Relaxed point defects in RuC4O4 (Ibam)

Each is one defect in a periodic cell, named by the atoms that it adds and removes. Nearby atoms may have rearranged, and its site needn't be the most stable one. Unless it was free, the lattice is the bulk crystal's, which may come from another functional.

One Ru vacancy (C40O40Ru9, charge -2), relaxed in r2SCAN+rVV10:
89
Lattice="-3.384 6.9877 -8.5893 -3.384 -6.9877 -8.5893 -10.152 6.9877 2.8631" pbc="T T T"
O -8.081 2.76 -14.502
C -5.965 -1.732 -14.336
C -7.587 1.725 -14.328
O -11.484 4.201 -14.34
O -14.273 5.677 -14.35
Ru -6.773 -0.002 -14.07
O -14.171 8.274 -11.708
O -5.546 2.803 -11.571
O -8.828 4.201 -11.491
C -9.32 5.243 -11.469
O -12.915 5.618 -11.52
C -11.89 6.142 -11.492
C -15.211 7.798 -11.505
C -7.601 -1.754 -11.444
C -5.05 -0.816 -11.424
C -8.531 0.826 -11.37
O -9.561 1.344 -11.437
C -6.003 1.751 -11.443
O -4.666 -4.207 -11.263
Ru -6.794 -0.007 -11.261
O -12.216 2.8 -11.342
O -5.015 4.016 -8.651
O -14.156 5.692 -8.673
Ru -10.238 7.035 -8.653
O -13.003 8.404 -8.651
O -5.521 -2.811 -8.627
C -5.981 -1.758 -8.557
O -9.543 -1.359 -8.641
C -8.52 -0.835 -8.558
C -5.031 0.812 -8.559
O -3.982 1.289 -8.625
O -8.132 2.777 -8.603
O -11.534 4.23 -8.585
C -4.025 4.576 -8.601
C -11.069 5.283 -8.616
O -7.527 5.564 -8.61
C -8.525 6.136 -8.627
C -5.251 7.462 -8.569
C -11.969 7.895 -8.649
C -9.357 8.759 -8.596
Ru -6.78 0.005 -8.461
C -11.823 0.83 -8.537
C -7.615 1.749 -8.536
O -10.793 1.327 -8.333
O -6.12 5.664 -6.005
Ru -10.131 6.968 -5.856
C -9.288 5.228 -5.781
C -11.875 6.151 -5.758
C -5.093 6.163 -5.793
C -8.396 7.816 -5.755
C -10.939 8.727 -5.758
C -7.553 -1.773 -5.716
O -3.907 -1.415 -5.681
C -4.941 -0.907 -5.677
C -11.66 -0.468 -5.737
Ru -6.672 -0.05 -5.661
C -8.385 0.847 -5.698
O -9.384 1.416 -5.722
C -5.845 1.703 -5.706
C -12.897 2.419 -5.702
O -5.383 2.757 -5.74
O -11.888 2.946 -5.695
O -8.766 4.203 -5.713
O -12.921 5.665 -5.691
O -7.375 8.344 -5.667
O -11.405 9.777 -5.687
O -2.758 1.299 -5.629
Ru -10.122 6.999 -3.053
O -12.253 11.203 -3.061
O -4.702 4.193 -2.985
Ru -6.769 0.005 -2.862
C -7.604 1.755 -2.859
C -10.911 5.239 -2.879
O -7.355 5.651 -2.867
C -8.385 6.168 -2.937
C -11.865 7.807 -2.883
C -9.316 8.746 -2.878
C -1.714 -0.804 -2.829
C -5.032 0.857 -2.822
O -4.008 1.381 -2.788
O -8.098 2.795 -2.842
O -11.369 4.187 -2.762
O -2.755 -1.281 -2.637
Ru -10.148 6.995 -0.248
O -2.657 1.299 0.049
O -5.428 2.787 0.033
C -9.335 5.268 0.015
C -10.954 8.727 0.015
O -8.842 4.233 0.193

One Ru vacancy (C40O40Ru9, charge -1, atomic moments summing to 0.7 μB), loosely relaxed in r2SCAN+rVV10:
89
Lattice="-3.384 6.9877 -8.5893 -3.384 -6.9877 -8.5893 -10.152 6.9877 2.8631" pbc="T T T"
C -5.945 -1.753 -14.355
O -8.094 2.789 -14.398
C -7.599 1.748 -14.339
O -11.543 4.215 -14.333
O -14.412 5.81 -14.333
Ru -6.773 -0.002 -14.218
O -5.507 2.795 -11.553
O -14.146 8.321 -11.594
C -7.602 -1.767 -11.488
C -5.039 -0.829 -11.455
C -5.982 1.747 -11.481
O -8.846 4.19 -11.483
C -9.33 5.234 -11.466
O -12.928 5.643 -11.515
C -11.896 6.153 -11.486
C -15.187 7.825 -11.511
Ru -6.789 -0.012 -11.382
C -8.531 0.825 -11.42
O -9.563 1.338 -11.439
O -4.696 -4.188 -11.348
O -12.219 2.811 -11.348
O -5.071 3.956 -8.655
O -5.525 -2.843 -8.626
C -5.983 -1.788 -8.591
O -9.557 -1.362 -8.62
C -8.526 -0.848 -8.585
C -5.028 0.794 -8.585
O -3.984 1.283 -8.612
C -7.6 1.74 -8.572
O -8.1 2.777 -8.599
O -11.503 4.224 -8.591
C -4.077 4.508 -8.608
C -11.026 5.272 -8.601
O -7.455 5.597 -8.605
O -14.145 5.676 -8.642
C -8.467 6.141 -8.608
Ru -10.188 7.023 -8.614
C -4.989 7.451 -8.583
C -11.923 7.875 -8.613
O -12.961 8.375 -8.618
C -9.304 8.75 -8.586
Ru -6.779 -0.018 -8.546
C -11.799 0.844 -8.521
O -10.762 1.346 -8.428
O -6.158 5.64 -5.9
C -5.122 6.144 -5.803
Ru -10.135 7.001 -5.779
C -7.605 -1.763 -5.728
O -3.948 -1.388 -5.708
C -4.986 -0.889 -5.709
C -11.92 -0.461 -5.732
Ru -6.721 -0.037 -5.703
C -8.445 0.839 -5.718
O -2.769 1.313 -5.668
O -9.459 1.379 -5.727
C -5.888 1.713 -5.72
C -12.842 2.482 -5.707
O -5.413 2.762 -5.733
O -11.836 3.014 -5.693
O -8.815 4.209 -5.72
C -9.314 5.247 -5.746
O -12.924 5.687 -5.706
C -11.882 6.183 -5.733
C -8.39 7.834 -5.728
O -7.361 8.349 -5.69
C -10.936 8.764 -5.724
O -11.398 9.817 -5.687
O -4.701 4.177 -2.975
O -12.222 11.181 -2.969
Ru -6.769 0.003 -2.861
C -7.587 1.762 -2.859
O -7.352 5.652 -2.871
C -8.385 6.164 -2.893
Ru -10.127 6.998 -2.919
C -11.876 7.817 -2.859
C -1.732 -0.831 -2.815
C -5.022 0.84 -2.83
O -3.99 1.349 -2.797
O -8.075 2.805 -2.846
O -11.407 4.193 -2.781
C -10.933 5.241 -2.846
C -9.316 8.755 -2.833
O -2.772 -1.328 -2.737
Ru -10.149 6.995 -0.079
O -2.51 1.164 0.018
O -5.368 2.773 0.022
C -9.323 5.246 0.024
C -10.973 8.745 0.037
O -8.828 4.204 0.085

One C vacancy (C39O40Ru10, charge -2), loosely relaxed in r2SCAN+rVV10:
89
Lattice="-3.384 6.9877 -8.5893 -3.384 -6.9877 -8.5893 -10.152 6.9877 2.8631" pbc="T T T"
O -8.052 2.851 -14.755
C -6.004 -1.664 -14.628
C -7.582 1.811 -14.58
O -11.547 4.294 -14.371
Ru -6.799 0.065 -14.299
O -12.902 5.638 -11.69
C -5.034 -0.815 -11.612
O -9.538 1.348 -11.607
C -11.879 6.154 -11.581
C -7.594 -1.746 -11.477
C -8.505 0.838 -11.527
C -5.959 1.763 -11.466
O -5.489 2.813 -11.514
O -8.835 4.193 -11.47
C -9.315 5.24 -11.456
Ru -6.771 0.002 -11.41
O -12.201 2.808 -11.392
C -15.185 7.845 -11.437
O -14.124 8.292 -11.386
O -4.611 -4.136 -11.081
O -14.145 5.696 -8.9
O -5.585 -2.879 -8.69
O -10.755 1.307 -8.655
O -8.09 2.754 -8.712
O -11.517 4.18 -8.665
C -5.991 -1.805 -8.645
Ru -6.744 -0.016 -8.559
C -11.805 0.835 -8.602
C -4.969 0.752 -8.559
C -7.562 1.733 -8.649
O -4.832 3.958 -8.617
C -4.325 5.01 -8.594
C -11.026 5.22 -8.639
Ru -3.66 6.831 -8.58
Ru -10.181 6.967 -8.602
C -5.308 7.597 -8.585
O -6.357 8.131 -8.583
C -9.333 8.71 -8.583
O -9.521 -1.357 -8.504
C -8.495 -0.836 -8.537
O -3.901 1.183 -8.53
O -7.481 5.467 -8.504
C -8.463 6.063 -8.548
C -11.903 7.835 -8.549
O -12.927 8.363 -8.505
C -7.562 -1.711 -5.754
C -8.335 0.925 -5.758
O -9.299 1.542 -5.798
O -12.879 5.486 -5.769
C -11.856 6.014 -5.752
O -3.865 -1.365 -5.744
C -4.908 -0.874 -5.731
Ru -6.633 -0.013 -5.713
O -11.654 0.203 -5.717
C -12.381 1.282 -5.723
C -5.801 1.74 -5.711
O -12.082 2.471 -5.722
O -5.349 2.798 -5.707
C -9.241 5.201 -5.652
O -6.192 5.72 -5.701
C -5.156 6.23 -5.708
Ru -10.134 6.914 -5.748
C -8.432 7.828 -5.722
O -7.44 8.413 -5.691
C -10.956 8.67 -5.695
O -11.381 9.738 -5.662
O -2.721 1.367 -5.556
O -8.672 4.203 -5.572
O -12.281 11.281 -3.355
Ru -6.755 0.006 -2.865
O -4.001 1.402 -2.852
O -4.708 4.202 -2.94
Ru -10.112 6.996 -2.892
O -2.816 -1.288 -2.808
C -1.774 -0.79 -2.834
C -5.019 0.866 -2.848
C -7.583 1.757 -2.792
C -10.914 5.23 -2.801
C -8.377 6.165 -2.752
C -11.845 7.836 -2.779
C -9.301 8.749 -2.847
O -8.065 2.801 -2.725
O -11.373 4.177 -2.73
O -7.342 5.663 -2.655
O -5.474 2.771 0.012
Ru -10.18 7.018 0.002
C -10.941 8.781 0.233
C -9.365 5.295 0.317
O -8.858 4.276 0.509

One interstitial Ru atom (C40O40Ru11, charge +2), relaxed in r2SCAN+rVV10:
91
Lattice="-3.384 6.9877 -8.5893 -3.384 -6.9877 -8.5893 -10.152 6.9877 2.8631" pbc="T T T"
Ru -7.234 -0.088 -14.325
O -11.514 4.224 -14.346
C -7.844 1.755 -14.083
O -8.091 2.868 -13.967
O -4.773 -4.202 -11.531
C -7.55 -1.814 -11.453
C -4.976 -0.88 -11.496
Ru -6.737 -0.045 -11.491
C -5.88 1.706 -11.463
O -8.909 4.129 -11.457
C -9.374 5.179 -11.46
O -12.986 5.623 -11.479
C -15.601 7.663 -11.514
O -14.54 8.107 -11.501
O -5.351 2.724 -11.443
C -11.948 6.112 -11.431
Ru -10.187 6.947 -11.416
C -8.477 0.781 -11.274
O -12.158 2.789 -11.344
O -9.51 1.269 -11.145
O -4.35 4.193 -8.906
C -4.078 5.302 -8.797
O -6.885 5.507 -8.817
C -9.088 8.749 -8.821
C -7.93 6.08 -8.707
Ru -3.465 -6.836 -8.587
O -5.409 -2.762 -8.598
C -5.915 -1.729 -8.605
Ru -6.761 0.022 -8.605
C -5.021 0.886 -8.611
O -4.001 1.414 -8.607
O -14.09 5.618 -8.604
Ru -9.694 6.905 -8.583
O -9.541 -1.321 -8.469
C -8.507 -0.823 -8.532
C -11.842 0.83 -8.523
O -10.804 1.318 -8.469
C -7.589 1.78 -8.518
O -11.115 4.162 -8.498
C -10.541 5.154 -8.512
C -11.481 7.662 -8.518
O -12.543 8.102 -8.518
O -8.069 2.822 -8.437
Ru -6.766 6.976 -7.162
O -3.992 -1.336 -5.871
C -5.024 -0.835 -5.797
O -2.74 1.313 -5.827
C -5.932 1.77 -5.779
O -5.447 2.811 -5.841
O -12.352 2.981 -5.797
O -2.415 4.164 -5.827
C -2.994 5.154 -5.814
O -12.893 5.858 -5.763
C -11.859 6.356 -5.758
C -7.619 -1.733 -5.735
O -10.8 -1.12 -5.719
C -11.835 -0.624 -5.707
Ru -6.767 0.015 -5.714
C -8.505 0.881 -5.691
O -9.526 1.409 -5.678
C -12.845 1.946 -5.749
Ru -10.076 7.133 -5.73
C -8.283 7.869 -5.723
C -10.847 8.928 -5.692
C -5.61 6.063 -5.626
O -7.231 8.419 -5.586
O -11.334 9.965 -5.637
C -9.461 5.294 -5.529
O -6.653 5.483 -5.532
O -9.185 4.186 -5.427
O -2.808 -1.398 -3.099
O -4.025 1.272 -3.14
C -1.793 -0.87 -2.992
C -5.06 0.784 -3.026
O -8.19 2.729 -2.853
O -4.631 4.125 -2.872
C -10.931 5.217 -2.858
Ru -10.099 6.98 -2.867
C -11.853 7.815 -2.919
C -7.66 1.711 -2.843
O -11.411 4.174 -2.846
C -8.362 6.121 -2.751
C -9.263 8.739 -2.798
O -7.344 5.593 -2.666
O -5.458 2.875 -0.345
O -2.922 1.457 -0.12
C -1.875 0.893 0.009
O -8.896 4.175 -0.044
C -9.375 5.217 -0.018
Ru -10.21 6.979 0.003
C -11.05 8.736 -0.047

One interstitial C atom (C41O40Ru10, charge -2), loosely relaxed in r2SCAN+rVV10:
91
Lattice="-3.384 6.9877 -8.5893 -3.384 -6.9877 -8.5893 -10.152 6.9877 2.8631" pbc="T T T"
C -5.838 -1.719 -14.322
Ru -6.653 0.041 -14.338
C -7.505 1.779 -14.33
O -8.016 2.811 -14.312
O -14.155 5.622 -14.339
C -15.207 6.091 -14.34
O -11.459 4.196 -14.21
O -12.257 2.777 -11.612
O -4.695 -4.196 -11.486
C -7.58 -1.753 -11.457
C -5.044 -0.82 -11.483
Ru -6.791 0.017 -11.485
C -8.535 0.848 -11.489
O -9.564 1.364 -11.493
C -6.018 1.794 -11.455
O -5.596 2.864 -11.454
C -11.838 6.164 -11.458
C -15.068 7.879 -11.486
O -14.035 8.389 -11.485
O -12.887 5.681 -11.447
C -9.288 5.209 -11.297
O -8.826 4.158 -11.192
C -11.795 0.836 -8.674
O -10.757 1.336 -8.722
O -4.812 4.152 -8.689
O -11.489 4.255 -8.712
C -4.283 5.174 -8.653
C -11.141 5.36 -8.661
O -7.717 5.723 -8.675
O -5.42 -2.82 -8.615
C -5.933 -1.788 -8.625
O -9.564 -1.362 -8.587
C -8.519 -0.876 -8.605
Ru -6.775 -0.046 -8.63
O -14.181 5.628 -8.632
Ru -3.42 6.911 -8.604
Ru -10.462 7.16 -8.613
C -12.16 8.012 -8.601
C -9.41 8.77 -8.557
C -5.04 0.804 -8.518
C -7.6 1.712 -8.531
O -4.02 1.324 -8.412
O -8.087 2.75 -8.442
O -13.23 8.447 -8.439
C -8.715 6.025 -8.027
C -8.973 5.696 -6.628
O -12.272 2.721 -5.903
C -8.627 4.672 -5.921
O -12.82 5.64 -5.905
C -11.844 6.265 -5.883
O -3.973 -1.364 -5.806
C -5.004 -0.849 -5.773
Ru -6.744 -0.011 -5.76
C -8.508 0.784 -5.755
O -9.578 1.21 -5.778
C -12.751 1.677 -5.833
O -5.984 5.567 -5.768
C -4.99 6.143 -5.765
Ru -10.233 7.301 -5.811
C -8.453 8.05 -5.781
C -7.571 -1.757 -5.675
O -2.734 1.287 -5.699
O -7.34 8.368 -5.744
C -11.16 8.924 -5.699
O -11.717 9.946 -5.707
C -5.904 1.729 -5.6
O -5.373 2.746 -5.497
O -8.384 3.741 -5.23
O -11.422 4.174 -3.308
C -10.918 5.201 -3.151
O -2.763 -1.354 -3.098
C -1.735 -0.846 -3.001
O -7.298 5.673 -3.011
C -8.354 6.136 -2.977
C -9.322 8.703 -2.979
Ru -6.698 -0.024 -2.888
Ru -10.107 6.936 -2.891
C -11.853 7.762 -2.869
O -12.149 11.199 -2.851
O -4.651 4.178 -2.837
C -4.955 0.782 -2.71
C -7.469 1.749 -2.708
O -3.924 1.291 -2.61
O -7.896 2.807 -2.555
O -8.82 4.197 -0.063
C -1.78 0.776 0.036
C -9.318 5.234 -0.049
Ru -10.149 6.986 -0.014
C -10.975 8.735 -0.022
O -2.792 1.315 0.085
O -5.403 2.761 0.054

One interstitial C atom (C41O40Ru10, charge -1, atomic moments summing to 0.8 μB), relaxed in r2SCAN+rVV10:
91
Lattice="-3.384 6.9877 -8.5893 -3.384 -6.9877 -8.5893 -10.152 6.9877 2.8631" pbc="T T T"
O -14.165 5.64 -14.356
C -5.895 -1.733 -14.303
Ru -6.703 0.03 -14.333
C -7.518 1.789 -14.308
O -7.995 2.836 -14.279
O -11.494 4.218 -14.278
C -15.212 6.119 -14.348
O -12.235 2.807 -11.553
C -7.591 -1.763 -11.463
C -5.042 -0.85 -11.457
Ru -6.781 0 -11.465
C -8.522 0.84 -11.458
O -9.553 1.353 -11.455
O -5.512 2.817 -11.453
O -12.903 5.676 -11.535
C -11.857 6.158 -11.505
C -15.11 7.852 -11.475
O -14.075 8.358 -11.467
O -4.671 -4.221 -11.407
C -5.973 1.764 -11.449
Ru -10.102 6.967 -11.442
O -8.81 4.166 -11.263
C -9.289 5.21 -11.333
O -11.57 4.105 -8.894
C -11.135 5.168 -8.774
C -11.769 0.795 -8.653
O -10.726 1.286 -8.67
O -4.77 4.166 -8.677
O -7.488 5.724 -8.711
O -5.379 -2.788 -8.612
C -5.903 -1.763 -8.608
O -9.522 -1.406 -8.618
C -8.495 -0.885 -8.61
Ru -6.761 -0.025 -8.597
C -4.27 5.201 -8.648
O -14.176 5.602 -8.596
Ru -10.384 6.95 -8.594
Ru -3.421 6.949 -8.614
C -9.442 8.634 -8.616
C -5.024 0.824 -8.508
C -7.591 1.731 -8.533
O -8.071 2.774 -8.467
C -12.084 7.811 -8.535
O -3.994 1.326 -8.417
O -13.108 8.348 -8.447
C -8.524 6.02 -8.161
C -8.984 5.817 -6.787
C -8.852 4.757 -6.043
O -12.254 2.753 -5.873
O -3.971 -1.331 -5.805
C -5.006 -0.827 -5.757
O -9.59 1.213 -5.784
C -12.741 1.712 -5.814
O -6.08 5.639 -5.797
O -12.747 5.681 -5.754
C -5.061 6.171 -5.775
C -11.778 6.311 -5.763
Ru -10.164 7.362 -5.797
C -7.586 -1.745 -5.702
Ru -6.753 0.002 -5.728
C -8.521 0.787 -5.747
C -8.401 8.148 -5.736
O -7.297 8.483 -5.686
O -2.75 1.314 -5.602
C -5.938 1.76 -5.619
O -5.445 2.798 -5.552
C -11.114 8.969 -5.631
O -11.693 9.976 -5.62
O -8.748 3.83 -5.323
O -11.423 4.185 -3.15
O -2.753 -1.376 -3.077
C -10.93 5.223 -3.066
C -1.724 -0.869 -2.991
O -7.332 5.66 -3.028
C -8.374 6.151 -2.998
O -4.675 4.174 -2.864
Ru -10.118 6.976 -2.917
C -9.315 8.742 -2.937
C -11.867 7.801 -2.815
O -12.193 11.192 -2.814
C -4.967 0.791 -2.745
O -3.93 1.289 -2.679
C -7.513 1.747 -2.741
O -7.969 2.795 -2.622
O -5.515 2.666 -0.065
C -1.775 0.823 0.033
O -8.826 4.155 -0.03
C -9.312 5.197 -0.037
Ru -10.131 6.957 -0.037
C -10.952 8.712 0.012
O -2.784 1.37 0.088

One interstitial O atom (C40O41Ru10, charge -2), loosely relaxed in r2SCAN+rVV10:
91
Lattice="-3.384 6.9877 -8.5893 -3.384 -6.9877 -8.5893 -10.152 6.9877 2.8631" pbc="T T T"
C -6.088 -1.653 -14.385
C -7.466 1.935 -14.369
O -8.005 2.961 -14.361
O -11.484 4.315 -14.381
Ru -6.657 0.188 -14.347
O -13.963 5.756 -14.275
C -15.048 6.173 -14.31
C -7.554 -1.779 -11.602
O -9.525 1.286 -11.56
O -5.439 2.777 -11.568
C -4.992 -0.846 -11.522
Ru -6.734 -0.024 -11.456
C -8.484 0.793 -11.544
C -5.923 1.731 -11.519
O -8.882 4.168 -11.547
C -9.351 5.22 -11.513
O -12.905 5.577 -11.464
C -11.894 6.126 -11.46
C -15.038 7.864 -11.483
O -13.973 8.329 -11.531
O -4.659 -4.196 -11.231
O -12.167 2.786 -11.249
O -8.185 2.636 -8.757
O -7.482 5.286 -8.806
O -3.973 1.198 -8.682
C -7.636 1.626 -8.686
O -14.097 5.656 -8.709
C -8.405 5.96 -8.709
O -5.475 -2.906 -8.616
C -5.948 -1.858 -8.601
O -9.53 -1.48 -8.633
C -8.504 -0.955 -8.618
Ru -6.772 -0.098 -8.582
C -5.024 0.726 -8.644
O -4.596 4.01 -8.598
C -4.075 5.044 -8.556
Ru -10.085 6.935 -8.614
C -11.799 7.822 -8.602
O -12.834 8.329 -8.608
C -9.156 8.644 -8.56
C -11.829 0.776 -8.509
O -10.78 1.255 -8.454
O -11.459 4.176 -8.483
C -10.961 5.214 -8.538
C -5.331 7.392 -8.299
O -5.992 6.951 -7.133
C -5.292 6.539 -5.981
C -7.61 -1.632 -5.763
O -3.997 -1.21 -5.751
O -9.514 1.557 -5.758
C -5.955 1.874 -5.794
O -5.474 2.917 -5.845
O -2.349 4.233 -5.807
O -8.587 4.316 -5.78
C -9.132 5.33 -5.759
C -5.04 -0.721 -5.744
Ru -6.78 0.115 -5.739
C -8.51 0.993 -5.742
O -2.75 1.384 -5.736
C -12.931 1.668 -5.663
O -12.598 2.776 -5.653
O -12.818 5.619 -5.701
C -11.784 6.131 -5.719
Ru -10.074 7.028 -5.749
C -10.965 8.746 -5.725
O -11.472 9.78 -5.697
Ru -13.453 13.792 -5.689
C -8.399 8.003 -5.602
O -7.468 8.662 -5.476
O -5.999 5.955 -5.182
O -4.003 1.345 -3.06
O -4.636 4.158 -3.065
C -5.026 0.832 -2.963
Ru -6.773 -0.006 -2.884
Ru -10.139 7.01 -2.889
C -11.868 7.863 -2.872
O -2.825 -1.355 -2.783
C -1.786 -0.855 -2.799
C -7.57 1.759 -2.829
O -8.026 2.816 -2.803
O -11.478 4.225 -2.814
C -10.981 5.264 -2.843
C -8.41 6.141 -2.762
C -9.293 8.743 -2.749
O -7.397 5.609 -2.647
O -2.687 0.979 -0.485
Ru -10.191 6.952 -0.013
O -5.247 2.68 0.063
C -9.381 5.202 0.085
O -8.887 4.161 0.15
C -10.989 8.717 0.155

Ru in place of one C atom (C39O40Ru11, charge -2), relaxed in r2SCAN+rVV10:
90
Lattice="-3.384 6.9877 -8.5893 -3.384 -6.9877 -8.5893 -10.152 6.9877 2.8631" pbc="T T T"
O -8.068 2.913 -14.506
C -6.062 -1.679 -14.419
C -7.613 1.859 -14.4
O -11.815 4.097 -14.406
Ru -6.84 0.093 -14.263
O -15.007 6.067 -13.955
O -9.501 1.346 -11.621
O -13.006 5.581 -11.554
C -7.55 -1.764 -11.513
C -5.007 -0.859 -11.507
C -8.472 0.834 -11.529
O -5.435 2.79 -11.457
O -8.852 4.202 -11.514
C -9.389 5.221 -11.496
C -11.982 6.105 -11.527
Ru -10.244 6.959 -11.479
Ru -6.737 -0.012 -11.42
C -5.917 1.744 -11.433
C -15.231 7.866 -11.441
O -14.17 8.321 -11.442
O -12.129 2.812 -11.291
O -10.647 1.453 -8.824
O -5.394 -2.769 -8.708
O -9.396 -1.476 -8.745
C -8.409 -0.884 -8.685
O -4.767 4.152 -8.663
O -14.134 5.603 -8.709
O -7.389 5.647 -8.664
C -5.87 -1.723 -8.649
Ru -6.709 0.025 -8.587
C -7.545 1.773 -8.59
O -8.008 2.827 -8.588
C -4.207 5.166 -8.596
C -8.419 6.158 -8.638
Ru -10.165 6.998 -8.602
C -11.915 7.81 -8.556
C -9.299 8.731 -8.636
C -4.983 0.883 -8.471
O -14.422 2.625 -8.536
O -11.478 4.202 -8.504
C -10.989 5.242 -8.549
Ru -3.372 6.881 -8.515
O -12.971 8.271 -8.517
O -3.947 1.385 -8.395
C -11.399 0.671 -8.296
Ru -10.953 0.441 -6.374
C -8.931 0.605 -5.935
O -6.222 5.734 -5.856
C -7.854 -1.89 -5.812
Ru -7.025 -0.145 -5.772
C -5.195 6.256 -5.778
O -4.134 -1.178 -5.726
C -5.233 -0.816 -5.742
C -12.491 1.707 -5.741
C -6.36 1.663 -5.671
O -8.791 4.291 -5.706
C -9.295 5.326 -5.709
O -12.914 5.745 -5.72
C -11.873 6.237 -5.708
Ru -10.128 7.073 -5.727
C -8.391 7.918 -5.736
O -7.359 8.432 -5.748
C -10.948 8.834 -5.666
O -5.953 2.742 -5.622
O -12.502 2.881 -5.592
O -11.428 9.878 -5.631
O -2.668 1.369 -5.548
O -9.524 1.602 -5.491
O -4.635 4.173 -2.995
O -12.391 11.235 -3.039
C -5.11 0.803 -2.913
O -4.07 1.296 -2.912
C -7.675 1.731 -2.889
O -8.13 2.789 -2.883
O -2.608 -1.3 -2.825
C -1.508 -0.936 -2.806
O -11.44 4.244 -2.792
C -10.909 5.266 -2.821
O -7.288 5.629 -2.797
C -8.319 6.147 -2.799
Ru -10.048 7.002 -2.844
C -9.216 8.749 -2.751
C -11.786 7.851 -2.742
C -1.619 0.764 -0.074
O -2.657 1.296 -0.114
O -5.364 2.753 -0.071
O -8.55 3.966 0.036
C -9.054 5.006 0.046
Ru -9.884 6.746 0.064
C -10.597 8.545 0.062

Ru in place of one O atom (C40O39Ru11, charge -2), loosely relaxed in r2SCAN+rVV10:
90
Lattice="-3.384 6.9877 -8.5893 -3.384 -6.9877 -8.5893 -10.152 6.9877 2.8631" pbc="T T T"
O -11.352 4.186 -14.601
C -6.03 -1.778 -14.412
Ru -6.838 -0.019 -14.348
C -7.662 1.736 -14.251
O -8.149 2.776 -14.176
O -12.952 5.586 -11.797
O -4.671 -4.229 -11.684
C -4.969 -0.856 -11.689
C -11.926 6.091 -11.648
Ru -6.701 -0.015 -11.486
O -12.244 2.727 -11.548
Ru -10.199 6.935 -11.456
C -8.459 0.776 -11.389
C -5.901 1.744 -11.35
C -9.377 5.183 -11.362
C -15.239 7.779 -11.424
O -14.185 8.243 -11.36
C -7.47 -1.785 -11.325
O -9.511 1.245 -11.341
O -5.447 2.804 -11.303
O -8.892 4.139 -11.31
O -14.125 5.596 -9.042
O -11.45 4.023 -8.678
Ru -3.456 -6.85 -8.603
O -5.401 -2.614 -8.624
O -9.054 -1.392 -8.638
C -5.123 -1.378 -8.614
C -8.052 -0.813 -8.621
Ru -6.459 0.269 -8.611
C -11.765 0.727 -8.562
C -4.804 1.25 -8.578
O -3.798 1.809 -8.554
C -7.517 1.87 -8.562
C -11.034 5.097 -8.617
Ru -10.265 6.879 -8.587
C -9.501 8.656 -8.606
O -10.695 1.149 -8.525
O -8.142 2.847 -8.514
O -4.853 4.374 -8.509
C -4.31 5.388 -8.541
C -8.496 6.129 -8.472
C -12.012 7.703 -8.465
O -7.421 5.718 -8.381
O -13.024 8.251 -8.411
C -7.484 -1.76 -5.927
O -10.837 -1.215 -5.925
O -2.788 1.267 -5.887
C -11.866 -0.707 -5.835
C -5.866 1.745 -5.801
O -5.383 2.794 -5.814
C -11.001 8.838 -5.754
O -11.35 9.941 -5.781
Ru -6.688 -0.002 -5.735
C -8.44 0.81 -5.713
O -9.489 1.288 -5.663
C -12.867 1.916 -5.716
O -12.516 3.032 -5.708
O -9.258 4.142 -5.714
Ru -13.421 5.001 -5.738
C -9.628 5.238 -5.72
C -12.138 6.14 -5.72
C -5.189 6.11 -5.667
Ru -10.254 7.056 -5.726
C -8.488 7.797 -5.734
O -7.406 8.22 -5.73
O -6.2 5.562 -5.611
C -4.964 -0.857 -5.537
O -3.964 -1.392 -5.342
O -4.034 1.281 -2.971
C -11.909 7.744 -2.983
O -12.327 11.147 -2.991
C -5.075 0.784 -2.914
O -11.42 4.095 -2.857
C -10.974 5.157 -2.877
O -7.385 5.578 -2.924
C -8.422 6.084 -2.905
Ru -10.162 6.917 -2.854
C -9.347 8.67 -2.914
C -1.756 -0.858 -2.772
C -7.646 1.692 -2.793
O -8.138 2.734 -2.752
O -2.791 -1.356 -2.679
O -4.555 4.152 -2.67
O -2.872 1.445 -0.083
O -8.835 4.155 -0.109
C -9.344 5.188 -0.058
C -10.958 8.703 -0.139
C -1.827 0.965 -0.047
O -5.669 2.728 -0.025
Ru -10.158 6.944 0.009
